Relaxed structures: Im-3m Na(100) on Pnma Cr3C2(001)

8 cells of Na(100) on 9 of Cr3C2(001), with [001] along [010]; the film is strained by +0.0% and −2.6% in the plane and +2.1% along its normal. The learned potential PET-MAD placed the film on the substrate, for up to three pairs of terminations. DFT then relaxed up to 6 Å on each side of the interface, with the rest of the substrate held and the rest of the film rigid, and the same atoms of each slab alone.

The interface (C72Cr108Na48), relaxed in r2SCAN+rVV10:
228
Lattice="8.3694 0 0 0 16.2962 0 0 0 35.84" pbc="T T F"
C 2.088 3.154 6.608
C 4.878 3.154 6.608
C 7.668 3.154 6.608
C 2.088 8.586 6.608
C 4.878 8.586 6.608
C 7.668 8.586 6.608
C 2.088 14.018 6.608
C 4.878 14.018 6.608
C 7.668 14.018 6.608
Cr 0.694 1.8 6.768
Cr 3.484 1.8 6.768
Cr 6.273 1.8 6.768
Cr 0.694 7.232 6.768
Cr 3.484 7.232 6.768
Cr 6.273 7.232 6.768
Cr 0.694 12.664 6.768
Cr 3.484 12.664 6.768
Cr 6.273 12.664 6.768
Cr 0.695 4.395 7.15
Cr 3.485 4.395 7.15
Cr 6.274 4.395 7.15
Cr 0.695 9.827 7.15
Cr 3.485 9.827 7.15
Cr 6.274 9.827 7.15
Cr 0.695 15.259 7.15
Cr 3.485 15.259 7.15
Cr 6.274 15.259 7.15
C 2.09 0.463 7.338
C 4.88 0.463 7.338
C 7.67 0.463 7.338
C 2.09 5.895 7.338
C 4.88 5.895 7.338
C 7.67 5.895 7.338
C 2.09 11.328 7.338
C 4.88 11.328 7.338
C 7.67 11.328 7.338
Cr 2.092 2.804 8.696
Cr 4.882 2.804 8.696
Cr 7.672 2.804 8.696
Cr 2.092 8.236 8.696
Cr 4.882 8.236 8.696
Cr 7.672 8.236 8.696
Cr 2.092 13.668 8.696
Cr 4.882 13.668 8.696
Cr 7.672 13.668 8.696
Cr 0.694 0.763 8.913
Cr 3.484 0.763 8.913
Cr 6.274 0.763 8.913
Cr 0.694 6.195 8.913
Cr 3.484 6.195 8.913
Cr 6.274 6.195 8.913
Cr 0.694 11.627 8.913
Cr 3.484 11.627 8.913
Cr 6.274 11.627 8.913
C 0.697 4.19 9.142
C 3.487 4.19 9.142
C 6.276 4.19 9.142
C 0.697 9.622 9.142
C 3.487 9.622 9.142
C 6.276 9.622 9.142
C 0.697 15.054 9.142
C 3.487 15.054 9.142
C 6.276 15.054 9.142
C 2.091 1.323 10.275
C 4.88 1.323 10.275
C 7.67 1.323 10.275
C 2.091 6.755 10.275
C 4.88 6.755 10.275
C 7.67 6.755 10.275
C 2.091 12.187 10.275
C 4.88 12.187 10.275
C 7.67 12.187 10.275
Cr 2.09 4.733 10.496
Cr 4.88 4.733 10.496
Cr 7.67 4.733 10.496
Cr 2.09 10.165 10.496
Cr 4.88 10.165 10.496
Cr 7.67 10.165 10.496
Cr 2.09 15.597 10.496
Cr 4.88 15.597 10.496
Cr 7.67 15.597 10.496
Cr 0.695 2.659 10.873
Cr 3.485 2.659 10.873
Cr 6.275 2.659 10.873
Cr 0.695 8.091 10.873
Cr 3.485 8.091 10.873
Cr 6.275 8.091 10.873
Cr 0.695 13.523 10.873
Cr 3.485 13.523 10.873
Cr 6.275 13.523 10.873
C 0.695 4.9 12.019
C 3.485 4.901 12.02
C 6.275 4.902 12.02
C 0.696 10.329 12.016
C 3.485 10.331 12.018
C 6.275 10.333 12.02
C 0.695 15.781 12.012
C 3.486 15.783 12.014
C 6.275 15.784 12.016
Cr 2.091 1.028 12.302
Cr 4.881 1.031 12.301
Cr 7.668 1.029 12.302
Cr 2.089 6.452 12.305
Cr 4.879 6.451 12.303
Cr 7.671 6.452 12.304
Cr 2.09 11.878 12.297
Cr 4.88 11.88 12.295
Cr 7.67 11.879 12.296
Cr 2.091 3.75 12.842
Cr 4.881 3.752 12.84
Cr 7.668 3.751 12.841
Cr 2.09 9.176 12.838
Cr 4.881 9.175 12.832
Cr 7.67 9.176 12.835
Cr 2.092 14.627 12.824
Cr 4.881 14.626 12.822
Cr 7.667 14.627 12.823
C 0.695 2.192 13.111
C 3.487 2.193 13.113
C 6.274 2.195 13.116
C 0.696 7.621 13.11
C 3.484 7.619 13.111
C 6.275 7.617 13.113
C 0.695 13.071 13.071
C 3.486 13.071 13.072
C 6.274 13.072 13.073
Cr 0.696 5.371 14.278
Cr 3.482 5.383 14.283
Cr 6.276 5.393 14.288
Cr 0.696 10.8 14.265
Cr 3.484 10.806 14.266
Cr 6.276 10.811 14.269
Cr 0.694 16.242 14.271
Cr 3.49 16.247 14.282
Cr 6.274 16.251 14.294
Cr 2.093 2.046 14.643
Cr 4.882 2.049 14.646
Cr 7.666 2.048 14.643
Cr 2.088 7.48 14.648
Cr 4.877 7.486 14.638
Cr 7.675 7.482 14.643
Cr 2.092 12.916 14.597
Cr 4.881 12.914 14.598
Cr 7.666 12.916 14.596
C 2.091 4.009 14.897
C 4.88 4.035 14.884
C 7.666 4.023 14.893
C 2.089 9.439 14.897
C 4.881 9.466 14.883
C 7.673 9.452 14.891
C 2.091 14.874 14.874
C 4.88 14.901 14.876
C 7.668 14.888 14.877
C 0.702 1.381 15.908
C 3.48 1.387 15.922
C 6.278 1.391 15.932
C 0.701 6.803 15.902
C 3.475 6.829 15.92
C 6.278 6.852 15.932
C 0.695 12.271 15.858
C 3.481 12.258 15.864
C 6.275 12.257 15.869
Cr 6.271 8.925 16.148
Cr 3.501 14.315 16.134
Cr 6.264 14.313 16.117
Cr 0.681 3.459 16.18
Cr 3.508 3.473 16.167
Cr 6.261 3.491 16.156
Cr 0.688 8.908 16.195
Cr 3.503 8.919 16.166
Cr 0.688 14.312 16.155
Cr 2.085 0.056 16.315
Cr 2.072 10.981 16.297
Cr 7.689 10.991 16.322
Cr 4.871 0.11 16.401
Cr 7.695 0.086 16.357
Cr 2.085 5.492 16.35
Cr 7.675 5.534 16.361
Cr 4.873 5.563 16.367
Cr 4.87 10.997 16.354
Na 2.283 1.958 18.498
Na 2.454 7.376 18.533
Na 6.694 1.916 18.576
Na 6.463 7.235 18.594
Na 2.372 14.497 18.863
Na 6.813 14.534 18.893
Na 2.739 10.646 19.026
Na 6.541 10.617 18.993
Na 4.43 4.469 19.278
Na 0.358 4.643 19.281
Na 4.515 0.289 20.68
Na 0.394 0.338 20.963
Na 0.357 8.647 20.991
Na 0.397 12.568 21.081
Na 4.599 12.695 21.093
Na 4.541 8.546 21.194
Na 2.506 2.64 22.588
Na 6.598 2.622 22.588
Na 2.404 6.211 22.583
Na 6.679 6.202 22.588
Na 2.473 10.593 23.05
Na 6.643 10.588 23.049
Na 2.483 14.724 23.002
Na 6.643 14.747 22.995
Na 0.37 0.407 25.018
Na 4.555 0.407 25.018
Na 0.37 4.481 25.018
Na 4.555 4.481 25.018
Na 0.37 8.555 25.018
Na 4.555 8.555 25.018
Na 0.37 12.629 25.018
Na 4.555 12.629 25.018
Na 2.454 2.433 27.139
Na 6.639 2.433 27.139
Na 2.454 6.507 27.139
Na 6.639 6.507 27.139
Na 2.454 10.581 27.139
Na 6.639 10.581 27.139
Na 2.454 14.655 27.139
Na 6.639 14.655 27.139
Na 0.363 0.4 29.292
Na 4.548 0.4 29.292
Na 0.363 4.474 29.292
Na 4.548 4.474 29.292
Na 0.363 8.548 29.292
Na 4.548 8.548 29.292
Na 0.363 12.622 29.292
Na 4.548 12.622 29.292

The strained slab of Im-3m Na(100) alone (Na48), relaxed in r2SCAN+rVV10:
48
Lattice="8.3694 0 0 0 16.2962 0 0 0 24" pbc="T T F"
Na 2.465 2.45 6.645
Na 6.65 2.45 6.645
Na 2.465 6.524 6.645
Na 6.65 6.524 6.645
Na 2.465 10.598 6.645
Na 6.65 10.598 6.645
Na 2.465 14.672 6.645
Na 6.65 14.672 6.645
Na 0.368 0.412 8.85
Na 4.553 0.412 8.85
Na 0.368 4.486 8.85
Na 4.553 4.486 8.85
Na 0.368 8.56 8.85
Na 4.553 8.56 8.85
Na 0.368 12.634 8.85
Na 4.553 12.634 8.85
Na 2.459 2.447 10.962
Na 6.644 2.447 10.962
Na 2.459 6.521 10.962
Na 6.644 6.521 10.962
Na 2.459 10.595 10.962
Na 6.644 10.595 10.962
Na 2.459 14.67 10.962
Na 6.644 14.67 10.962
Na 0.369 0.411 13.081
Na 4.554 0.411 13.081
Na 0.369 4.486 13.081
Na 4.554 4.486 13.081
Na 0.369 8.56 13.081
Na 4.554 8.56 13.081
Na 0.369 12.634 13.081
Na 4.554 12.634 13.081
Na 2.453 2.438 15.202
Na 6.638 2.438 15.202
Na 2.453 6.512 15.202
Na 6.638 6.512 15.202
Na 2.453 10.586 15.202
Na 6.638 10.586 15.202
Na 2.453 14.66 15.202
Na 6.638 14.66 15.202
Na 0.362 0.404 17.355
Na 4.547 0.404 17.355
Na 0.362 4.478 17.355
Na 4.547 4.478 17.355
Na 0.362 8.553 17.355
Na 4.547 8.553 17.355
Na 0.362 12.627 17.355
Na 4.547 12.627 17.355

The interface (C72Cr108Na48), relaxed in r2SCAN+rVV10:
228
Lattice="8.3694 0 0 0 16.2962 0 0 0 35.84" pbc="T T F"
Cr 0.7 5.384 6.744
Cr 3.489 5.384 6.744
Cr 6.279 5.384 6.744
Cr 0.7 10.816 6.744
Cr 3.489 10.816 6.744
Cr 6.279 10.816 6.744
Cr 0.7 16.248 6.744
Cr 3.489 16.248 6.744
Cr 6.279 16.248 6.744
Cr 2.088 1.985 6.919
Cr 4.878 1.985 6.919
Cr 7.668 1.985 6.919
Cr 2.088 7.417 6.919
Cr 4.878 7.417 6.919
Cr 7.668 7.417 6.919
Cr 2.088 12.849 6.919
Cr 4.878 12.849 6.919
Cr 7.668 12.849 6.919
C 2.094 4.061 7.169
C 4.884 4.061 7.169
C 7.674 4.061 7.169
C 2.094 9.493 7.169
C 4.884 9.493 7.169
C 7.674 9.493 7.169
C 2.094 14.925 7.169
C 4.884 14.925 7.169
C 7.674 14.925 7.169
C 0.695 1.438 8.198
C 3.485 1.438 8.198
C 6.275 1.438 8.198
C 0.695 6.87 8.198
C 3.485 6.87 8.198
C 6.275 6.87 8.198
C 0.695 12.302 8.198
C 3.485 12.302 8.198
C 6.275 12.302 8.198
Cr 0.698 3.42 8.411
Cr 3.488 3.42 8.411
Cr 6.278 3.42 8.411
Cr 0.698 8.852 8.411
Cr 3.488 8.852 8.411
Cr 6.278 8.852 8.411
Cr 0.698 14.284 8.411
Cr 3.488 14.284 8.411
Cr 6.278 14.284 8.411
Cr 2.093 0.064 8.799
Cr 4.882 0.064 8.799
Cr 7.672 0.064 8.799
Cr 2.093 5.496 8.799
Cr 4.882 5.496 8.799
Cr 7.672 5.496 8.799
Cr 2.093 10.928 8.799
Cr 4.882 10.928 8.799
Cr 7.672 10.928 8.799
C 2.093 3.276 9.978
C 4.883 3.276 9.978
C 7.673 3.276 9.978
C 2.093 8.708 9.978
C 4.883 8.708 9.978
C 7.673 8.708 9.978
C 2.093 14.14 9.978
C 4.883 14.14 9.978
C 7.673 14.14 9.978
Cr 0.698 1.73 10.245
Cr 3.487 1.73 10.245
Cr 6.277 1.73 10.245
Cr 0.698 7.162 10.245
Cr 3.487 7.162 10.245
Cr 6.277 7.162 10.245
Cr 0.698 12.594 10.245
Cr 3.487 12.594 10.245
Cr 6.277 12.594 10.245
Cr 0.697 4.431 10.784
Cr 3.487 4.431 10.784
Cr 6.277 4.431 10.784
Cr 0.697 9.864 10.784
Cr 3.487 9.864 10.784
Cr 6.277 9.864 10.784
Cr 0.697 15.296 10.784
Cr 3.487 15.296 10.784
Cr 6.277 15.296 10.784
C 2.093 0.556 11.049
C 4.883 0.556 11.049
C 7.672 0.556 11.049
C 2.093 5.989 11.049
C 4.883 5.989 11.049
C 7.672 5.989 11.049
C 2.093 11.421 11.049
C 4.883 11.421 11.049
C 7.672 11.421 11.049
Cr 2.09 2.806 12.221
Cr 4.885 2.806 12.221
Cr 7.672 2.807 12.222
Cr 2.091 8.24 12.218
Cr 4.884 8.24 12.218
Cr 7.672 8.242 12.218
Cr 2.089 13.674 12.223
Cr 4.886 13.674 12.223
Cr 7.672 13.676 12.225
Cr 0.694 0.749 12.577
Cr 3.487 0.749 12.572
Cr 6.281 0.749 12.577
Cr 0.695 6.181 12.565
Cr 3.487 6.183 12.563
Cr 6.28 6.181 12.565
Cr 0.694 11.614 12.569
Cr 3.487 11.614 12.566
Cr 6.281 11.614 12.569
C 0.695 4.157 12.805
C 3.487 4.158 12.8
C 6.28 4.157 12.805
C 0.694 9.593 12.803
C 3.487 9.594 12.798
C 6.281 9.593 12.803
C 0.694 15.025 12.812
C 3.487 15.025 12.806
C 6.281 15.025 12.812
C 2.091 1.308 13.914
C 4.884 1.308 13.914
C 7.672 1.305 13.927
C 2.093 6.746 13.895
C 4.882 6.746 13.895
C 7.672 6.743 13.903
C 2.09 12.174 13.902
C 4.885 12.174 13.902
C 7.672 12.168 13.916
Cr 2.092 4.717 14.153
Cr 4.883 4.717 14.153
Cr 7.672 4.717 14.168
Cr 2.091 10.147 14.158
Cr 4.884 10.147 14.158
Cr 7.672 10.147 14.176
Cr 2.09 15.584 14.168
Cr 4.885 15.584 14.168
Cr 7.672 15.583 14.187
Cr 0.693 2.662 14.379
Cr 3.487 2.665 14.364
Cr 6.282 2.662 14.379
Cr 0.695 8.099 14.364
Cr 3.487 8.106 14.361
Cr 6.279 8.099 14.364
Cr 0.692 13.526 14.374
Cr 3.487 13.531 14.36
Cr 6.283 13.526 14.374
C 0.7 5.069 15.695
C 3.487 5.074 15.68
C 6.274 5.069 15.694
C 0.701 10.481 15.704
C 3.487 10.475 15.67
C 6.274 10.481 15.704
C 0.701 15.911 15.719
C 3.487 15.92 15.694
C 6.274 15.911 15.719
Cr 2.107 1.107 15.931
Cr 4.868 1.107 15.93
Cr 2.111 6.542 15.889
Cr 4.863 6.542 15.888
Cr 7.672 6.539 15.909
Cr 2.106 11.958 15.902
Cr 4.869 11.958 15.902
Cr 7.672 11.958 15.934
Cr 7.672 1.101 15.964
Cr 2.105 3.734 16.307
Cr 4.87 3.734 16.307
Cr 2.099 9.137 16.328
Cr 4.876 9.137 16.328
Cr 2.106 14.556 16.311
Cr 4.87 14.556 16.312
Cr 7.672 3.737 16.35
Cr 7.672 9.14 16.362
Cr 7.672 14.553 16.353
C 0.704 2.38 16.469
C 3.487 2.381 16.479
C 6.27 2.38 16.47
C 0.702 7.798 16.453
C 3.487 7.796 16.499
C 6.273 7.798 16.453
C 0.706 13.212 16.489
C 3.487 13.213 16.468
C 6.269 13.211 16.489
Na 0.986 11.106 18.423
Na 5.988 11.108 18.422
Na 0.991 6.264 18.494
Na 5.976 6.269 18.496
Na 0.981 16.043 18.495
Na 5.995 16.055 18.49
Na 1.118 2.836 18.932
Na 5.848 2.847 18.934
Na 3.489 13.437 19.075
Na 3.482 8.679 19.233
Na 7.664 13.49 20.154
Na 7.674 8.829 20.359
Na 3.481 4.847 20.556
Na 3.487 0.79 20.767
Na 7.67 4.899 21.215
Na 7.666 0.851 21.352
Na 1.536 11.067 22.303
Na 5.436 11.065 22.304
Na 1.573 7.162 22.583
Na 5.394 7.163 22.578
Na 1.544 14.816 22.605
Na 5.422 14.815 22.608
Na 1.544 2.903 22.886
Na 5.423 2.906 22.886
Na 3.484 0.836 24.87
Na 7.668 0.836 24.87
Na 3.484 4.91 24.87
Na 7.668 4.91 24.87
Na 3.484 8.984 24.87
Na 7.668 8.984 24.87
Na 3.484 13.058 24.87
Na 7.668 13.058 24.87
Na 1.383 2.862 26.991
Na 5.568 2.862 26.991
Na 1.383 6.936 26.991
Na 5.568 6.936 26.991
Na 1.383 11.011 26.991
Na 5.568 11.011 26.991
Na 1.383 15.085 26.991
Na 5.568 15.085 26.991
Na 3.477 0.829 29.143
Na 7.662 0.829 29.143
Na 3.477 4.903 29.143
Na 7.662 4.903 29.143
Na 3.477 8.977 29.143
Na 7.662 8.977 29.143
Na 3.477 13.051 29.143
Na 7.662 13.051 29.143
